Relaxed surfaces of RbLi2Bi3Se3S3 (C2/m)

Miller indices refer to the conventional cell with roughly a = 7.1 Å, b = 12.3 Å, c = 14.9 Å, beta = 98.1°. A slab's termination, or an adsorbate's site, needn't be the most stable one. Unless it was free, the lattice is the bulk crystal's, which may come from another functional.

A (001) slab (6 Bi, 4 Li, 2 Rb, 6 S and 6 Se atoms), relaxed in r2SCAN+rVV10:
24
Lattice="7.1203 0 0 3.5602 6.1863 0 0 0 30.785" pbc="T T F"
Rb 3.558 2.125 8.272
Se 8.353 6.155 10.315
Se 8.293 2.058 10.437
Se 4.783 4.154 10.441
Bi 2.377 0.018 12.028
Bi 5.898 2.012 12.067
Bi 9.481 4.161 12.058
S 3.538 2.18 13.733
S 7.093 3.993 13.734
S 3.674 6.185 13.663
Li 1.163 1.937 14.675
Li 4.748 4.253 14.665
Li 3.849 1.933 16.12
Li 7.434 4.25 16.11
S 4.923 0.002 17.122
S 1.504 2.193 17.051
S 5.06 4.006 17.052
Bi 6.236 2.025 18.727
Bi 2.699 4.174 18.718
Bi 6.22 6.169 18.757
Se 3.814 2.033 20.344
Se 7.424 4.129 20.348
Se 0.244 0.032 20.47
Rb 5.039 4.062 22.513

A (001) slab (6 Bi, 4 Li, 2 Rb, 6 S and 6 Se atoms), relaxed in r2SCAN+rVV10:
24
Lattice="7.1203 0 0 3.5602 6.1863 0 0 0 29.3471" pbc="T T F"
Li 3.819 2.053 8.14
Li 7.379 4.133 8.14
S 4.85 0 8.896
S 1.515 2.194 8.892
S 5.075 3.992 8.892
Bi 2.581 0 10.584
Bi 6.216 2.037 10.571
Bi 2.656 4.149 10.571
Se 3.816 2.054 12.178
Se 7.376 4.132 12.178
Se 0.234 0 12.331
Rb 1.477 2.107 14.674
Rb 5.037 4.079 14.674
Se 2.72 0 17.016
Se 6.258 2.054 17.169
Se 2.698 4.132 17.169
Bi 0.373 0 18.763
Bi 3.858 2.037 18.776
Bi 7.418 4.149 18.776
S 5.223 0 20.451
S 1.438 2.194 20.455
S 4.999 3.992 20.455
Li 6.254 2.053 21.208
Li 2.694 4.133 21.208

A (20-3) slab (24 Bi, 16 Li, 8 Rb, 24 S and 24 Se atoms), relaxed in r2SCAN+rVV10 with the first 48 atoms held:
96
Lattice="12.3727 0 0 6.1863 17.1893 0 0 0 26.6221" pbc="T T F"
Li 4.257 8.19 11.033
Li 8.116 8.19 11.033
S 6.186 6.79 11.446
S 10.189 6.778 11.604
S 14.556 6.778 11.604
Se 8.239 14.437 11.562
Se 16.506 14.437 11.562
Se 12.373 14.515 11.649
Bi 12.373 4.723 11.748
Bi 10.351 12.449 11.744
Bi 14.395 12.449 11.744
Rb 4.092 0 11.77
Rb 8.28 0 11.77
Bi 4.164 4.74 11.795
Bi 8.208 4.74 11.795
Bi 6.186 12.466 11.791
Se 6.186 2.674 11.89
S 4.003 10.412 11.936
S 8.37 10.412 11.936
Se 2.053 2.753 11.977
Se 10.32 2.753 11.977
S 12.373 10.399 12.093
Li 10.443 8.999 12.506
Li 14.302 8.999 12.506
Li 10.443 6.409 14.116
Li 14.302 6.409 14.116
S 12.373 5.009 14.529
Se 10.32 12.656 14.645
Se 14.425 12.656 14.645
S 4.003 4.997 14.687
S 8.37 4.997 14.687
Se 6.186 12.734 14.732
Bi 6.186 2.943 14.831
Bi 4.164 10.669 14.827
Bi 8.208 10.669 14.827
Bi 2.022 2.959 14.878
Bi 10.351 2.959 14.878
Bi 12.373 10.686 14.874
Rb 8.28 15.409 14.853
Rb 16.465 15.409 14.853
Se 12.373 0.894 14.973
S 10.189 8.631 15.018
S 14.556 8.631 15.018
Se 4.134 0.972 15.06
Se 8.239 0.972 15.06
S 6.186 8.619 15.176
Li 4.257 7.219 15.589
Li 8.116 7.219 15.589
S 12.373 8.43 8.423
Rb 2.226 1.879 8.521
Rb 10.147 1.879 8.521
Se 10.334 16.241 8.538
Se 14.411 16.241 8.538
Li 10.595 9.957 8.579
Li 14.151 9.957 8.579
S 3.897 8.576 8.682
S 8.476 8.576 8.682
Se 6.186 16.391 8.698
Bi 6.186 6.611 8.821
Bi 8.219 14.456 8.802
Bi 16.527 14.456 8.802
Se 12.373 4.455 8.889
Se 4.201 4.619 8.931
Se 8.172 4.619 8.931
Bi 10.338 6.651 8.911
Bi 14.407 6.651 8.911
Bi 12.373 14.366 8.879
S 10.194 12.241 9.029
S 14.551 12.241 9.029
S 6.186 12.233 9.101
Li 4.262 10.853 9.404
Li 8.111 10.853 9.404
Li 4.262 4.556 17.218
Li 8.111 4.556 17.218
S 6.186 3.176 17.522
S 2.178 3.168 17.593
S 10.194 3.168 17.593
Bi 12.373 1.043 17.743
Bi 10.338 8.758 17.711
Bi 14.407 8.758 17.711
Se 4.201 10.79 17.691
Se 8.172 10.79 17.691
Se 12.373 10.953 17.733
Bi 4.154 0.953 17.82
Bi 8.219 0.953 17.82
Bi 6.186 8.798 17.801
S 3.897 6.833 17.94
S 8.476 6.833 17.94
Se 12.373 16.207 17.924
Li 10.595 5.452 18.043
Li 14.151 5.452 18.043
Rb 10.147 13.53 18.101
Rb 14.598 13.53 18.101
Se 8.225 16.357 18.085
Se 16.521 16.357 18.085
S 12.373 6.979 18.199

A (133) slab (24 Bi, 16 Li, 8 Rb, 24 S and 24 Se atoms), relaxed in r2SCAN+rVV10:
96
Lattice="12.3428 0 0 -4.3985 18.9642 0 0 0 27.0615" pbc="T T F"
Rb -0.066 14.796 7.783
Se -2.378 17.126 8.407
Se 5.825 17.313 8.466
Se 1.824 17.358 8.472
Li -0.033 3.643 8.578
Bi 8.288 0.462 8.746
S 2.028 2.405 8.736
Bi 0.072 0.307 8.829
S 6 2.261 8.813
Bi 4.148 0.401 8.851
Li 4.142 3.692 8.855
S 10.419 2.252 8.972
Se 3.847 9.618 10.01
S -0.224 5.462 10.144
Bi 5.898 7.741 10.145
Se 7.943 9.659 10.092
S 3.753 5.594 10.179
S 8.065 5.622 10.156
Bi 1.742 7.793 10.218
Rb 5.778 12.363 10.219
Li 9.976 4.196 10.293
Bi 9.983 7.804 10.295
Se -0.248 9.733 10.281
Li 1.828 4.018 10.51
Rb -2.36 12.206 10.909
Li 6.127 1.73 11.098
Se -0.231 14.89 11.129
Se 7.924 14.906 11.116
Bi -2.32 16.82 11.148
Se 3.814 14.891 11.185
Bi 5.914 16.841 11.188
S 8.201 0.228 11.335
Li 10.422 1.543 11.306
Bi 1.808 16.872 11.264
S 12.338 0.009 11.409
S 4.183 0.068 11.485
Bi 7.94 5.38 12.737
S 9.954 3.405 12.778
Bi 3.884 5.393 12.811
Se 5.951 7.561 12.841
S 5.94 3.285 12.913
S 1.905 3.445 12.872
Bi -0.28 5.341 12.892
Se 1.81 7.434 12.94
Li 3.801 1.991 12.961
Se 10.027 7.436 13.025
Li 8.006 1.891 13.227
Rb 3.852 10.193 13.357
Rb -0.226 10.045 13.705
Li 7.963 18.347 13.834
Se 5.942 12.802 14.036
Se 1.815 12.804 14.122
S -2.314 16.953 14.149
Li -0.175 18.246 14.101
Se -2.325 12.677 14.221
Bi 3.905 14.897 14.169
S 1.721 16.792 14.189
Bi -0.258 14.845 14.251
Bi 8.029 14.858 14.324
S 6.014 16.833 14.284
S 3.841 1.206 15.576
S -0.176 1.046 15.726
S 8.029 1.264 15.653
Bi 1.818 3.366 15.798
Li 5.546 18.695 15.755
Bi 5.946 3.418 15.913
Bi 10.055 3.397 15.874
Se -0.188 5.346 15.877
Se 3.857 5.348 15.933
Se 8.044 5.332 15.946
Li -2.501 18.507 15.963
Rb 5.986 8.032 16.152
Li 1.798 16.22 16.551
Rb 10.19 7.875 16.842
Se 3.874 10.505 16.781
Bi 1.884 12.445 16.843
Bi 5.985 12.434 16.766
Li 5.992 16.042 16.769
Bi -2.273 12.497 16.917
S -0.127 14.644 16.883
S 7.904 14.616 16.906
S 3.85 14.776 16.917
Se 8.025 10.579 16.969
Se -0.221 10.62 17.051
S 5.549 17.986 18.089
Bi 3.877 0.873 18.211
Bi 7.952 0.967 18.233
Li -0.517 16.546 18.206
S -2.374 17.977 18.249
Bi 12.079 0.812 18.316
S 1.598 17.833 18.326
Li 3.659 16.595 18.484
Se 1.801 2.88 18.589
Se 10.143 2.925 18.595
Se 6.004 3.112 18.655
Rb 3.692 5.442 19.279

A (132) slab (24 Bi, 16 Li, 8 Rb, 24 S and 24 Se atoms), relaxed in r2SCAN+rVV10 with the first 46 atoms held:
96
Lattice="12.3428 0 0 1.7829 16.9855 0 0 0 27.3571" pbc="T T F"
Li 12.183 16.522 11.278
S 10.014 15.237 11.671
S 1.723 15.092 11.792
Se 10.069 5.644 11.947
S 6.021 15.135 11.855
Se 1.85 5.636 11.962
Se 5.99 5.746 11.992
Bi 8.039 13.134 12.033
Bi 12.105 13.109 11.998
Bi 3.885 13.167 11.972
Rb 3.874 8.403 12.091
Rb 12.134 8.377 12.139
Bi 7.969 3.646 12.197
Bi 3.903 3.671 12.232
Se 10.018 11.034 12.237
Bi 12.124 3.613 12.258
Se 1.816 11.144 12.268
Se 5.94 11.136 12.282
S 9.987 1.645 12.375
S 1.943 1.688 12.437
S 5.995 1.543 12.559
Li 3.826 0.258 12.951
Li 8.073 0.148 13.152
Li 1.774 14.913 14.205
Li 6.021 14.803 14.406
S 3.852 13.518 14.798
S 7.904 13.373 14.92
S 12.203 13.416 14.983
Se 3.907 3.925 15.075
Se 8.031 3.917 15.089
Se 12.172 4.027 15.12
Bi 5.944 11.39 15.126
Bi 10.066 11.448 15.099
Rb 10.055 6.684 15.218
Bi 1.878 11.415 15.16
Bi 1.808 1.927 15.324
Rb 5.973 6.658 15.266
Bi 5.962 1.894 15.385
Bi 10.084 1.952 15.359
Se 3.857 9.315 15.365
Se 7.997 9.425 15.395
Se 12.121 9.417 15.41
S 5.609 16.911 15.502
S 9.907 16.954 15.565
S 13.959 16.81 15.687
Li 11.79 15.524 16.079
Li 12.309 1.19 8.326
Li 4.256 1.343 8.577
S 3.855 16.967 8.703
Rb 10.171 10.171 8.834
S 7.831 16.812 8.763
Se 3.886 7.404 8.877
Se 7.989 7.461 8.941
Se 12.129 7.466 8.935
Rb 5.827 10.176 8.87
S 12.155 16.868 8.903
Bi 10.095 15.041 9.027
Bi 1.925 14.963 9.142
Bi 5.942 15.01 9.14
Bi 1.808 5.603 9.185
Bi 9.966 5.576 9.197
Se 3.805 12.851 9.162
Se 7.98 12.931 9.17
Se 12.07 12.97 9.182
Bi 5.948 5.527 9.257
S 12.151 3.252 9.501
S 3.833 3.44 9.492
S 8.055 3.479 9.494
Li 9.961 2.076 9.827
Li 1.894 2.012 10.036
Li 7.959 16.732 11.084
Li 3.671 15.314 16.273
Li 7.953 13.049 17.321
Li 12.228 12.985 17.53
S 1.792 11.582 17.863
S 6.014 11.621 17.866
S 10.039 11.809 17.856
Bi 3.899 9.534 18.1
Bi 3.905 0.051 18.217
Bi 7.922 0.098 18.215
Se 1.867 2.13 18.187
Se 10.12 2.091 18.175
Se 6.042 2.21 18.196
Bi 8.039 9.458 18.172
Bi 12.224 9.485 18.16
Bi 12.095 0.02 18.33
Se 1.858 7.6 18.416
Se 10.061 7.595 18.422
Rb 4.02 4.885 18.487
Rb 12.019 4.89 18.523
Se 5.961 7.657 18.48
S 11.817 15.178 18.454
S 3.799 15.234 18.594
S 7.775 15.08 18.655
Li 5.591 13.718 18.78
Li 9.881 13.871 19.031

A (133) slab (24 Bi, 16 Li, 8 Rb, 24 S and 24 Se atoms), relaxed in r2SCAN+rVV10 with the first 48 atoms held:
96
Lattice="12.3428 0 0 -4.3985 18.9642 0 0 0 26.0159" pbc="T T F"
S 3.806 1.212 10.751
S 8.104 1.244 10.82
S -0.186 1.081 10.916
Bi 1.788 3.215 10.906
Bi 10.065 3.234 10.944
Bi 5.942 3.172 10.961
Se 3.887 5.226 10.989
Se 8.011 5.216 11.002
Se -0.191 5.32 11.051
Li 5.589 18.713 11.091
Li -2.507 18.571 11.271
Rb 5.953 7.891 11.629
Rb 10.035 7.925 11.586
Li 1.754 16.208 11.944
Li 6.001 16.066 12.123
Se 3.837 10.496 12.164
Se -0.242 10.589 12.225
Se 7.977 10.599 12.213
Bi -2.296 12.643 12.254
Bi 1.858 12.6 12.309
Bi 5.924 12.581 12.27
S 3.832 14.734 12.298
S 7.884 14.571 12.395
S -0.16 14.604 12.464
S -2.456 17.997 13.621
S 5.589 17.965 13.552
Bi 3.903 1.023 13.745
Bi 7.969 1.004 13.707
S 1.596 17.834 13.718
Bi -0.219 0.961 13.762
Se 1.85 3.005 13.803
Se 10.069 3.015 13.79
Se 5.99 3.108 13.852
Li -0.573 16.502 13.892
Li 3.674 16.36 14.072
Rb -0.208 5.679 14.43
Rb 3.874 5.713 14.387
Li 7.936 13.997 14.745
Li -0.16 13.855 14.925
Se 10.018 8.284 14.965
Se 1.816 8.388 15.014
Se 5.94 8.378 15.027
Bi -0.237 10.37 15.072
Bi 3.885 10.432 15.055
Bi 8.039 10.389 15.11
S -2.329 12.523 15.099
S 1.723 12.36 15.196
S 6.021 12.392 15.265
S 5.985 3.241 8.238
S 1.848 3.399 8.234
S 9.972 3.42 8.224
Se 10.074 7.42 8.246
Bi -0.206 5.501 8.31
Bi 8.066 5.521 8.258
Bi 3.879 5.669 8.269
Se 1.815 7.487 8.306
Se 5.946 7.498 8.315
Li 3.864 2.246 8.436
Li 8.028 2.041 8.467
Rb -0.349 10.152 8.702
Rb 3.982 10.168 8.661
Li 7.909 18.245 9.303
Se -2.355 12.793 9.408
Se 1.805 12.874 9.427
Se 5.881 12.9 9.466
S -2.362 16.92 9.586
Bi 3.911 14.966 9.658
S 1.661 16.772 9.71
Li -0.227 18.131 9.66
Bi 8.08 14.845 9.758
Bi -0.224 14.86 9.759
S 5.999 16.797 9.835
S -0.571 15.771 16.181
S 3.768 15.796 16.305
Bi -2.652 17.723 16.258
Bi 5.653 17.708 16.257
Li 5.656 14.437 16.356
S 7.791 15.649 16.43
Bi 1.518 17.602 16.358
Se 3.946 0.704 16.55
Se 8.022 0.73 16.589
Se -0.161 0.811 16.608
Li -2.481 14.323 16.712
Rb 10.176 3.452 17.314
Rb 5.845 3.436 17.355
Li 1.799 11.563 17.549
Li 5.963 11.358 17.58
Se 3.882 6.106 17.701
Se 8.012 6.117 17.71
Bi 5.948 7.935 17.747
Bi 10.033 8.103 17.706
Se -0.247 6.184 17.77
Bi 1.762 8.083 17.758
S -0.145 10.184 17.791
S 7.979 10.205 17.782
S 3.842 10.363 17.778

A (001) slab (12 Bi, 8 Li, 4 Rb, 12 S and 12 Se atoms), relaxed in r2SCAN+rVV10 with the first 28 atoms held:
48
Lattice="7.1203 0 0 3.5602 6.1863 0 0 0 45.67" pbc="T T F"
Li 1.174 1.93 14.674
Li 4.734 4.257 14.674
Li 3.863 1.93 16.111
Li 7.423 4.257 16.111
S 1.503 2.184 17.049
S 5.064 4.003 17.049
S 4.921 0 17.117
Bi 6.249 2.022 18.718
Bi 2.688 4.164 18.718
Bi 2.656 0 18.756
Se 3.84 2.053 20.348
Se 7.4 4.134 20.348
Se 0.244 0 20.459
Rb 1.477 2.094 22.835
Rb 5.037 4.092 22.835
Se 2.71 0 25.211
Se 6.234 2.053 25.322
Se 2.674 4.134 25.322
Bi 0.297 0 26.914
Bi 3.825 2.022 26.952
Bi 7.385 4.164 26.952
S 5.152 0 28.553
S 1.45 2.184 28.621
S 5.01 4.003 28.621
Li 6.211 1.93 29.559
Li 2.651 4.257 29.559
Li 1.78 1.93 30.996
Li 5.34 4.257 30.996
Rb 3.558 2.125 8.272
Se 8.353 6.155 10.315
Se 8.293 2.058 10.437
Se 4.783 4.154 10.441
Bi 2.377 0.018 12.028
Bi 5.898 2.012 12.067
Bi 9.481 4.161 12.058
S 3.538 2.18 13.733
S 7.093 3.993 13.734
S 3.674 6.185 13.663
S 6.541 2.193 31.936
S 2.976 4.006 31.937
S 2.84 0.002 32.007
Bi 4.153 2.025 33.612
Bi 7.736 4.174 33.603
Bi 4.136 6.169 33.642
Se 1.731 2.033 35.229
Se 5.341 4.129 35.233
Se 5.281 0.032 35.355
Rb 2.955 4.062 37.398
